Relaxed structures from a DFT study of the reaction Ru(dmbd)(CO)3 → Ru(dmbd)(CO)2* + CO* (dissociative adsorption; dmbd = 2,3-dimethylbutadiene) on bare Pt(111)

They can include metastable forms and reference structures, such as a clean host or a free molecule. Learned potentials proposed many of the starting structures, and made any amorphous part.

A slab (C9H10O3Pt64Ru), relaxed in r2SCAN+rVV10 with the first 32 atoms held:
87
Lattice="11.1024 0 0 -5.5512 9.615 0 0 0 27.5" pbc="T T F"
Pt 0 1.603 6
Pt 2.776 1.603 6
Pt 5.551 1.603 6
Pt 8.327 1.603 6
Pt -1.388 4.006 6
Pt 1.388 4.006 6
Pt 4.163 4.006 6
Pt 6.939 4.006 6
Pt -2.776 6.41 6
Pt 0 6.41 6
Pt 2.776 6.41 6
Pt 5.551 6.41 6
Pt -4.163 8.814 6
Pt -1.388 8.814 6
Pt 1.388 8.814 6
Pt 4.163 8.814 6
Pt 1.388 0.801 8.266
Pt 4.163 0.801 8.266
Pt 6.939 0.801 8.266
Pt 9.715 0.801 8.266
Pt 0 3.205 8.266
Pt 2.776 3.205 8.266
Pt 5.551 3.205 8.266
Pt 8.327 3.205 8.266
Pt -1.388 5.609 8.266
Pt 1.388 5.609 8.266
Pt 4.163 5.609 8.266
Pt 6.939 5.609 8.266
Pt -2.776 8.012 8.266
Pt 0 8.012 8.266
Pt 2.776 8.012 8.266
Pt 5.551 8.012 8.266
Pt 2.791 0.006 10.497
Pt 5.553 0.002 10.499
Pt -1.385 2.413 10.485
Pt 1.406 2.413 10.498
Pt 4.18 2.418 10.506
Pt 6.938 2.458 10.528
Pt 0.015 4.82 10.491
Pt 2.8 4.813 10.502
Pt 1.389 7.218 10.494
Pt 4.213 7.187 10.522
Pt -5.538 9.612 10.489
Pt 2.77 9.612 10.478
Pt -2.784 4.831 10.572
Pt 5.586 4.829 10.594
Pt -4.144 7.197 10.578
Pt -1.428 7.191 10.576
Pt 8.357 1.556 12.736
Pt -1.304 4.016 12.739
Pt 4.136 8.872 12.736
Pt 0.036 1.623 12.764
Pt 2.799 1.626 12.798
Pt 5.547 1.572 12.796
Pt 1.422 4.015 12.791
Pt 4.167 4.009 12.797
Pt 0.048 6.423 12.796
Pt 2.745 6.423 12.775
Pt 1.381 8.813 12.805
Pt -4.118 8.878 12.765
Pt -1.358 8.854 12.805
Pt 6.975 3.894 12.948
Pt 5.48 6.506 12.937
Pt -2.705 6.451 13.057
C 7.647 3.696 14.806
C 5.45 7.115 14.819
C -2.521 6.38 15.068
Ru 6.727 5.511 15.212
O 8.283 2.861 15.339
O 4.845 7.954 15.378
H 4.151 4.171 15.725
O -1.652 6.743 15.763
H 5.515 2.256 16.223
C 4.829 4.834 16.253
H 4.392 5.766 16.583
C 5.928 4.245 16.911
C 5.965 2.759 17.082
C 6.759 6.509 17.149
H 6.958 2.356 17.246
H 5.784 6.946 17.316
H -3.514 7.178 17.341
C 6.984 5.12 17.36
H 8.599 3.69 17.558
H 5.347 2.524 17.954
C 8.233 4.611 18.008
H -2.084 5.363 17.951
H 8.033 4.414 19.066

A slab (C9H10O3Pt64Ru), relaxed in r2SCAN+rVV10 with the first 32 atoms held:
87
Lattice="11.1024 0 0 -5.5512 9.615 0 0 0 27.5" pbc="T T F"
Pt 0 1.603 6
Pt 2.776 1.603 6
Pt 5.551 1.603 6
Pt 8.327 1.603 6
Pt -1.388 4.006 6
Pt 1.388 4.006 6
Pt 4.163 4.006 6
Pt 6.939 4.006 6
Pt -2.776 6.41 6
Pt 0 6.41 6
Pt 2.776 6.41 6
Pt 5.551 6.41 6
Pt -4.163 8.814 6
Pt -1.388 8.814 6
Pt 1.388 8.814 6
Pt 4.163 8.814 6
Pt 1.388 0.801 8.266
Pt 4.163 0.801 8.266
Pt 6.939 0.801 8.266
Pt 9.715 0.801 8.266
Pt 0 3.205 8.266
Pt 2.776 3.205 8.266
Pt 5.551 3.205 8.266
Pt 8.327 3.205 8.266
Pt -1.388 5.609 8.266
Pt 1.388 5.609 8.266
Pt 4.163 5.609 8.266
Pt 6.939 5.609 8.266
Pt -2.776 8.012 8.266
Pt 0 8.012 8.266
Pt 2.776 8.012 8.266
Pt 5.551 8.012 8.266
Pt 5.551 0.022 10.505
Pt 1.387 2.402 10.493
Pt 4.17 2.436 10.544
Pt 6.928 2.434 10.548
Pt 9.706 2.4 10.497
Pt -0.003 4.824 10.478
Pt 2.804 4.805 10.524
Pt 8.29 4.801 10.522
Pt -1.397 7.22 10.485
Pt 1.398 7.22 10.491
Pt 6.899 7.189 10.549
Pt -2.778 9.609 10.492
Pt 2.773 9.611 10.497
Pt 5.546 9.607 10.499
Pt 5.548 4.809 10.603
Pt 4.194 7.187 10.563
Pt -1.343 4.009 12.736
Pt 1.32 4.013 12.737
Pt -2.733 6.474 12.749
Pt -0.009 1.587 12.781
Pt 2.753 1.568 12.772
Pt 5.544 1.569 12.81
Pt 8.333 1.568 12.79
Pt -0.008 6.442 12.782
Pt 2.717 6.472 12.778
Pt -4.165 8.836 12.782
Pt -1.389 8.83 12.798
Pt 1.377 8.828 12.805
Pt 4.147 8.835 12.794
Pt 4.048 3.988 12.929
Pt 7.03 3.971 12.936
Pt 5.543 6.442 13.07
C 3.499 4.215 14.818
C 7.547 4.391 14.806
C 5.719 6.569 15.071
Ru 5.52 4.516 15.231
O -2.511 4.505 15.336
O 2.468 4.104 15.371
H 5.375 1.64 15.756
O 5.857 7.496 15.771
H 7.724 1.859 16.251
C 5.144 2.561 16.284
H 4.122 2.647 16.625
C 6.211 3.215 16.939
C 7.511 2.495 17.114
C 4.673 5.072 17.152
H 8.358 3.15 17.288
H 3.805 4.451 17.331
H 4.512 6.128 17.331
C 5.988 4.571 17.374
H 8.036 5.25 17.556
H 7.396 1.837 17.981
C 7.059 5.399 18.012
H 6.804 6.455 17.951
H 7.135 5.131 19.07

A slab (C9H10O3Pt64Ru), relaxed in r2SCAN+rVV10 with the first 32 atoms held:
87
Lattice="11.1024 0 0 -5.5512 9.615 0 0 0 27.5" pbc="T T F"
Pt 0 1.603 6
Pt 2.776 1.603 6
Pt 5.551 1.603 6
Pt 8.327 1.603 6
Pt -1.388 4.006 6
Pt 1.388 4.006 6
Pt 4.163 4.006 6
Pt 6.939 4.006 6
Pt -2.776 6.41 6
Pt 0 6.41 6
Pt 2.776 6.41 6
Pt 5.551 6.41 6
Pt -4.163 8.814 6
Pt -1.388 8.814 6
Pt 1.388 8.814 6
Pt 4.163 8.814 6
Pt 1.388 0.801 8.266
Pt 4.163 0.801 8.266
Pt 6.939 0.801 8.266
Pt 9.715 0.801 8.266
Pt 0 3.205 8.266
Pt 2.776 3.205 8.266
Pt 5.551 3.205 8.266
Pt 8.327 3.205 8.266
Pt -1.388 5.609 8.266
Pt 1.388 5.609 8.266
Pt 4.163 5.609 8.266
Pt 6.939 5.609 8.266
Pt -2.776 8.012 8.266
Pt 0 8.012 8.266
Pt 2.776 8.012 8.266
Pt 5.551 8.012 8.266
Pt 5.558 0.032 10.544
Pt 8.316 0.03 10.547
Pt 1.385 2.421 10.478
Pt 4.192 2.402 10.525
Pt 9.678 2.398 10.521
Pt -0.009 4.817 10.485
Pt 2.786 4.817 10.491
Pt 8.287 4.786 10.55
Pt -1.39 7.206 10.492
Pt 1.388 7.234 10.505
Pt 4.162 7.207 10.497
Pt 6.934 7.203 10.499
Pt -2.776 9.613 10.493
Pt 5.543 9.611 10.497
Pt 6.935 2.406 10.604
Pt 5.582 4.784 10.564
Pt 0.046 1.607 12.735
Pt 2.708 1.61 12.737
Pt -1.345 4.073 12.749
Pt 1.38 4.04 12.782
Pt 4.105 4.069 12.779
Pt -2.778 6.432 12.783
Pt -0.001 6.427 12.798
Pt 2.766 6.426 12.805
Pt 5.535 6.431 12.795
Pt -4.172 8.798 12.782
Pt -1.41 8.78 12.772
Pt 1.381 8.782 12.81
Pt 4.171 8.78 12.79
Pt 5.433 1.587 12.929
Pt 8.42 1.569 12.933
Pt 6.931 4.038 13.074
C 4.888 1.811 14.82
C 8.938 1.988 14.804
C 7.104 4.155 15.076
Ru 6.912 2.101 15.227
O -1.119 2.103 15.331
O 3.858 1.702 15.374
H 1.209 8.833 15.733
O 7.24 5.08 15.78
H 3.565 9.055 16.209
C 6.535 0.137 16.268
H 5.514 0.224 16.612
C 7.605 0.785 16.921
C 8.906 0.063 17.082
C 6.072 2.643 17.158
H 9.754 0.715 17.264
H 5.203 2.023 17.333
H 5.914 3.698 17.346
C 7.386 2.137 17.37
H 9.432 2.824 17.54
H 3.243 9.006 17.939
C 8.461 2.957 18.012
H 8.198 4.013 17.979
H 8.553 2.665 19.063

A slab (C9H10O3Pt64Ru), relaxed in r2SCAN+rVV10 with the first 32 atoms held:
87
Lattice="11.1024 0 0 -5.5512 9.615 0 0 0 27.5" pbc="T T F"
Pt 0 1.602 6
Pt 2.776 1.602 6
Pt 5.551 1.602 6
Pt 8.327 1.602 6
Pt -1.388 4.006 6
Pt 1.388 4.006 6
Pt 4.163 4.006 6
Pt 6.939 4.006 6
Pt -2.776 6.41 6
Pt 0 6.41 6
Pt 2.776 6.41 6
Pt 5.551 6.41 6
Pt -4.163 8.814 6
Pt -1.388 8.814 6
Pt 1.388 8.814 6
Pt 4.163 8.814 6
Pt 1.388 0.801 8.266
Pt 4.163 0.801 8.266
Pt 6.939 0.801 8.266
Pt 9.715 0.801 8.266
Pt 0 3.205 8.266
Pt 2.776 3.205 8.266
Pt 5.551 3.205 8.266
Pt 8.327 3.205 8.266
Pt -1.388 5.609 8.266
Pt 1.388 5.609 8.266
Pt 4.163 5.609 8.266
Pt 6.939 5.609 8.266
Pt -2.776 8.012 8.266
Pt 0 8.012 8.266
Pt 2.776 8.012 8.266
Pt 5.551 8.012 8.266
Pt 2.775 0 10.51
Pt 8.328 0 10.508
Pt -1.388 2.405 10.512
Pt 1.389 2.404 10.509
Pt 4.164 2.404 10.51
Pt 6.938 2.403 10.508
Pt -2.774 4.807 10.512
Pt -0.001 4.807 10.512
Pt 2.775 4.808 10.509
Pt 5.55 4.808 10.508
Pt -4.164 7.21 10.509
Pt -1.388 7.211 10.509
Pt 1.389 7.211 10.508
Pt 4.163 7.21 10.508
Pt -5.551 9.614 10.508
Pt 0 9.614 10.509
Pt 0.002 1.6 12.781
Pt 2.777 1.601 12.792
Pt 5.549 1.601 12.791
Pt 8.326 1.6 12.791
Pt -1.388 4.006 12.806
Pt 1.389 4.006 12.794
Pt 4.16 4.005 12.79
Pt 6.936 4.005 12.781
Pt -2.777 6.411 12.794
Pt 0.001 6.413 12.784
Pt 2.777 6.409 12.791
Pt 5.55 6.412 12.791
Pt -4.161 8.811 12.79
Pt -1.388 8.815 12.792
Pt 1.388 8.816 12.79
Pt 4.161 8.811 12.79
O -0.122 1.544 15.74
O 6.953 3.922 15.745
O 0.024 6.397 15.792
C -0.625 2.49 16.151
C 8.025 3.938 16.153
C -0.523 5.467 16.18
Ru -1.389 3.996 17.049
H 0.994 3.262 18.519
H -3.165 5.741 18.522
C 0.092 3.843 18.673
C -2.224 5.224 18.675
H -0.141 1.196 18.875
H 6.66 3.766 18.888
H 9.206 1.094 19.036
H 7.404 2.17 19.029
C -1.085 3.108 19.049
C 8.792 3.839 19.051
H 0.267 4.835 19.071
H -1.436 5.85 19.074
C 10.091 1.642 19.356
C 7.468 3.206 19.359
H 10.204 1.499 20.435
H 7.294 3.226 20.439

A slab (C9H10O3Pt64Ru), relaxed in r2SCAN+rVV10 with the first 32 atoms held:
87
Lattice="11.1024 0 0 -5.5512 9.615 0 0 0 27.5" pbc="T T F"
Pt 0 1.603 6
Pt 2.776 1.603 6
Pt 5.551 1.603 6
Pt 8.327 1.603 6
Pt -1.388 4.006 6
Pt 1.388 4.006 6
Pt 4.163 4.006 6
Pt 6.939 4.006 6
Pt -2.776 6.41 6
Pt 0 6.41 6
Pt 2.776 6.41 6
Pt 5.551 6.41 6
Pt -4.163 8.814 6
Pt -1.388 8.814 6
Pt 1.388 8.814 6
Pt 4.163 8.814 6
Pt 1.388 0.801 8.266
Pt 4.163 0.801 8.266
Pt 6.939 0.801 8.266
Pt 9.715 0.801 8.266
Pt 0 3.205 8.266
Pt 2.776 3.205 8.266
Pt 5.551 3.205 8.266
Pt 8.327 3.205 8.266
Pt -1.388 5.609 8.266
Pt 1.388 5.609 8.266
Pt 4.163 5.609 8.266
Pt 6.939 5.609 8.266
Pt -2.776 8.012 8.266
Pt 0 8.012 8.266
Pt 2.776 8.012 8.266
Pt 5.551 8.012 8.266
Pt 0.001 0.024 10.495
Pt 2.768 0.013 10.496
Pt 5.547 0.016 10.484
Pt 8.329 0.053 10.516
Pt -1.39 2.436 10.535
Pt 1.391 2.439 10.502
Pt 4.162 2.437 10.488
Pt 6.944 2.436 10.53
Pt -2.77 4.828 10.539
Pt -0.016 4.818 10.534
Pt -1.392 7.231 10.489
Pt 1.42 7.223 10.539
Pt 2.783 4.841 10.551
Pt 5.577 4.83 10.567
Pt 4.163 7.216 10.569
Pt 6.895 7.214 10.554
Pt 0.049 1.636 12.789
Pt 2.779 1.639 12.772
Pt 5.519 1.617 12.778
Pt 1.391 4.045 12.82
Pt 4.201 3.968 12.784
Pt -2.756 6.504 12.788
Pt -0.046 6.463 12.779
Pt -4.151 8.878 12.794
Pt -1.391 8.859 12.796
Pt 1.353 8.929 12.77
Pt 4.178 8.906 12.768
Pt 8.343 1.626 12.909
Pt 6.958 4.044 12.9
Pt -1.338 4.067 12.928
Pt 2.692 6.534 12.927
Pt 5.587 6.46 12.997
C 8.368 3.25 14.222
C 2.594 6.831 14.914
Ru 3.907 5.307 14.986
C 5.582 6.394 15.008
H 3.594 1.673 15.394
O 8.35 3.246 15.408
H 5.577 2.949 15.5
H 2.02 2.463 15.616
O 1.972 7.574 15.573
O 6.348 6.83 15.78
C 3.004 2.308 16.059
C 5.101 3.733 16.079
H 1.002 4.263 16.293
C 3.728 3.578 16.367
H 5.776 4.309 16.697
C 3.032 4.725 16.896
H 2.86 1.76 16.998
C 1.551 4.709 17.124
C 3.836 5.867 17.132
H 1.176 5.718 17.284
H 3.336 6.795 17.377
H 4.847 5.78 17.504
H 1.33 4.118 18.018

A slab (C9H10O3Pt64Ru), relaxed in r2SCAN+rVV10 with the first 32 atoms held:
87
Lattice="11.1024 0 0 -5.5512 9.615 0 0 0 27.5" pbc="T T F"
Pt 0 1.603 6
Pt 2.776 1.603 6
Pt 5.551 1.603 6
Pt 8.327 1.603 6
Pt -1.388 4.006 6
Pt 1.388 4.006 6
Pt 4.163 4.006 6
Pt 6.939 4.006 6
Pt -2.776 6.41 6
Pt 0 6.41 6
Pt 2.776 6.41 6
Pt 5.551 6.41 6
Pt -4.163 8.814 6
Pt -1.388 8.814 6
Pt 1.388 8.814 6
Pt 4.163 8.814 6
Pt 1.388 0.801 8.266
Pt 4.163 0.801 8.266
Pt 6.939 0.801 8.266
Pt 9.715 0.801 8.266
Pt 0 3.205 8.266
Pt 2.776 3.205 8.266
Pt 5.551 3.205 8.266
Pt 8.327 3.205 8.266
Pt -1.388 5.609 8.266
Pt 1.388 5.609 8.266
Pt 4.163 5.609 8.266
Pt 6.939 5.609 8.266
Pt -2.776 8.012 8.266
Pt 0 8.012 8.266
Pt 2.776 8.012 8.266
Pt 5.551 8.012 8.266
Pt 1.38 2.391 10.496
Pt 9.686 2.386 10.488
Pt -0.012 4.796 10.484
Pt 2.761 4.794 10.489
Pt 5.531 4.802 10.539
Pt 8.297 4.796 10.53
Pt -1.435 7.187 10.516
Pt 1.361 7.234 10.539
Pt 4.162 7.192 10.534
Pt 6.912 7.194 10.535
Pt -2.797 9.604 10.495
Pt 5.519 9.6 10.502
Pt 4.182 2.364 10.554
Pt 6.907 2.415 10.567
Pt -0.004 9.612 10.57
Pt 2.743 9.604 10.551
Pt -0.034 1.587 12.773
Pt 2.713 1.581 12.794
Pt 8.341 1.653 12.784
Pt -1.385 3.971 12.779
Pt 1.35 3.98 12.797
Pt 4.071 3.976 12.787
Pt -0.083 6.322 12.77
Pt 2.752 6.344 12.78
Pt -4.217 8.839 12.789
Pt -1.475 8.78 12.769
Pt 4.126 8.797 12.82
Pt 6.896 4.004 12.9
Pt -2.804 6.412 12.909
Pt 5.474 6.423 12.928
Pt 1.321 8.68 12.928
Pt 5.49 1.609 12.997
C 6.879 5.622 14.222
C 1.112 8.447 14.915
Ru 7.329 0.73 14.986
C 5.549 1.638 15.008
H -0.465 2.278 15.405
O 6.891 5.608 15.408
H 8.542 3.355 15.501
H 10.73 0.516 15.603
O 0.777 7.539 15.574
O 4.79 2.085 15.78
C -0.724 1.443 16.06
C 8.098 2.552 16.079
H 4.141 8.354 16.305
C 8.916 1.438 16.368
H 7.262 2.849 16.696
C 8.269 0.264 16.897
H -0.175 1.575 16.999
C 6.878 0.39 17.134
C 3.47 8.603 17.13
H 2.783 7.773 17.279
H 0.772 9.109 17.38
H 6.448 1.31 17.504
H 4.082 8.705 18.032

A slab (C9H10O3Pt64Ru), relaxed in r2SCAN+rVV10 with the first 32 atoms held:
87
Lattice="11.1024 0 0 -5.5512 9.615 0 0 0 27.5" pbc="T T F"
Pt 0 1.603 6
Pt 2.776 1.603 6
Pt 5.551 1.603 6
Pt 8.327 1.603 6
Pt -1.388 4.006 6
Pt 1.388 4.006 6
Pt 4.163 4.006 6
Pt 6.939 4.006 6
Pt -2.776 6.41 6
Pt 0 6.41 6
Pt 2.776 6.41 6
Pt 5.551 6.41 6
Pt -4.163 8.814 6
Pt -1.388 8.814 6
Pt 1.388 8.814 6
Pt 4.163 8.814 6
Pt 1.388 0.801 8.266
Pt 4.163 0.801 8.266
Pt 6.939 0.801 8.266
Pt 9.715 0.801 8.266
Pt 0 3.205 8.266
Pt 2.776 3.205 8.266
Pt 5.551 3.205 8.266
Pt 8.327 3.205 8.266
Pt -1.388 5.609 8.266
Pt 1.388 5.609 8.266
Pt 4.163 5.609 8.266
Pt 6.939 5.609 8.266
Pt -2.776 8.012 8.266
Pt 0 8.012 8.266
Pt 2.776 8.012 8.266
Pt 5.551 8.012 8.266
Pt 0.001 0.024 10.495
Pt 2.768 0.013 10.496
Pt 5.547 0.015 10.484
Pt 8.33 0.053 10.516
Pt -1.389 2.436 10.535
Pt 1.391 2.439 10.502
Pt 4.162 2.437 10.488
Pt 6.944 2.435 10.53
Pt -2.77 4.828 10.539
Pt -0.016 4.818 10.534
Pt -1.392 7.231 10.489
Pt 1.421 7.222 10.539
Pt 2.783 4.841 10.551
Pt 5.577 4.83 10.566
Pt 4.164 7.216 10.569
Pt 6.895 7.214 10.554
Pt 0.049 1.636 12.79
Pt 2.78 1.639 12.773
Pt 5.519 1.616 12.778
Pt 1.392 4.047 12.82
Pt 4.201 3.968 12.784
Pt -2.756 6.504 12.787
Pt -0.046 6.463 12.78
Pt -4.152 8.877 12.794
Pt -1.392 8.859 12.797
Pt 1.353 8.929 12.77
Pt 4.179 8.906 12.768
Pt 8.343 1.626 12.909
Pt 6.959 4.043 12.899
Pt -1.338 4.067 12.928
Pt 2.693 6.536 12.927
Pt 5.587 6.457 12.997
C 8.367 3.25 14.223
C 2.601 6.836 14.916
Ru 3.901 5.303 14.986
C 5.583 6.382 15.007
H 3.548 1.665 15.405
O 8.347 3.247 15.408
H 5.545 2.924 15.495
H 1.987 2.483 15.609
O 1.987 7.585 15.574
O 6.355 6.809 15.779
C 2.965 2.314 16.062
C 5.08 3.714 16.075
H 0.986 4.286 16.303
C 3.705 3.575 16.366
H 5.763 4.281 16.693
C 3.024 4.73 16.896
H 2.803 1.775 17.002
C 1.543 4.731 17.13
C 3.841 5.863 17.134
H 1.179 5.745 17.285
H 3.353 6.797 17.381
H 4.852 5.763 17.503
H 1.318 4.148 18.028

A slab (C9H10O3Pt64Ru), relaxed in r2SCAN+rVV10 with the first 32 atoms held:
87
Lattice="11.1024 0 0 -5.5512 9.615 0 0 0 27.5" pbc="T T F"
Pt 0 1.602 6
Pt 2.776 1.602 6
Pt 5.551 1.602 6
Pt 8.327 1.602 6
Pt -1.388 4.006 6
Pt 1.388 4.006 6
Pt 4.163 4.006 6
Pt 6.939 4.006 6
Pt -2.776 6.41 6
Pt 0 6.41 6
Pt 2.776 6.41 6
Pt 5.551 6.41 6
Pt -4.163 8.814 6
Pt -1.388 8.814 6
Pt 1.388 8.814 6
Pt 4.163 8.814 6
Pt 1.388 0.801 8.266
Pt 4.163 0.801 8.266
Pt 6.939 0.801 8.266
Pt 9.715 0.801 8.266
Pt 0 3.205 8.266
Pt 2.776 3.205 8.266
Pt 5.551 3.205 8.266
Pt 8.327 3.205 8.266
Pt -1.388 5.609 8.266
Pt 1.388 5.609 8.266
Pt 4.163 5.609 8.266
Pt 6.939 5.609 8.266
Pt -2.776 8.012 8.266
Pt 0 8.012 8.266
Pt 2.776 8.012 8.266
Pt 5.551 8.012 8.266
Pt 2.766 0.01 10.489
Pt 5.565 0.007 10.538
Pt 8.294 0.001 10.537
Pt 11.076 0.009 10.504
Pt -1.389 2.42 10.489
Pt 1.369 2.426 10.495
Pt 4.14 2.414 10.487
Pt 6.931 2.438 10.54
Pt 2.768 4.831 10.498
Pt 8.302 4.816 10.544
Pt -0.008 4.858 10.534
Pt -4.167 7.235 10.496
Pt -1.368 7.212 10.549
Pt 4.144 7.218 10.51
Pt 5.568 4.808 10.558
Pt 1.37 7.233 10.574
Pt -0.013 1.626 12.8
Pt 2.725 1.633 12.796
Pt 8.36 1.631 12.762
Pt 5.456 1.662 12.755
Pt -1.365 4.02 12.767
Pt 1.37 4.003 12.782
Pt 4.096 4.03 12.785
Pt 2.807 6.405 12.798
Pt -2.806 6.489 12.776
Pt 5.526 6.485 12.776
Pt -4.198 8.861 12.801
Pt -1.475 8.881 12.779
Pt 4.167 8.854 12.821
Pt 1.341 8.937 12.945
Pt 6.92 4.046 12.95
Pt -0.049 6.432 12.996
C 7.064 3.937 14.772
C 1.144 9.192 14.924
C -0.069 6.386 14.999
Ru 1.727 7.258 15.01
H 4.932 5.661 15.378
H 2.823 4.624 15.505
O 6.401 0.499 15.586
H 5.121 7.396 15.677
O -0.856 5.954 15.754
O 7.147 3.874 15.91
C 2.409 5.433 16.1
C 4.728 6.465 16.087
C 3.269 6.519 16.399
H 4.165 9.166 16.411
H 1.58 5.155 16.736
C 2.653 7.705 16.934
H 5.277 6.245 17.01
C 1.251 7.62 17.143
C 3.437 8.955 17.195
H 8.324 0.197 17.292
H 0.722 8.534 17.38
H 0.788 6.717 17.514
H 3.985 8.844 18.136
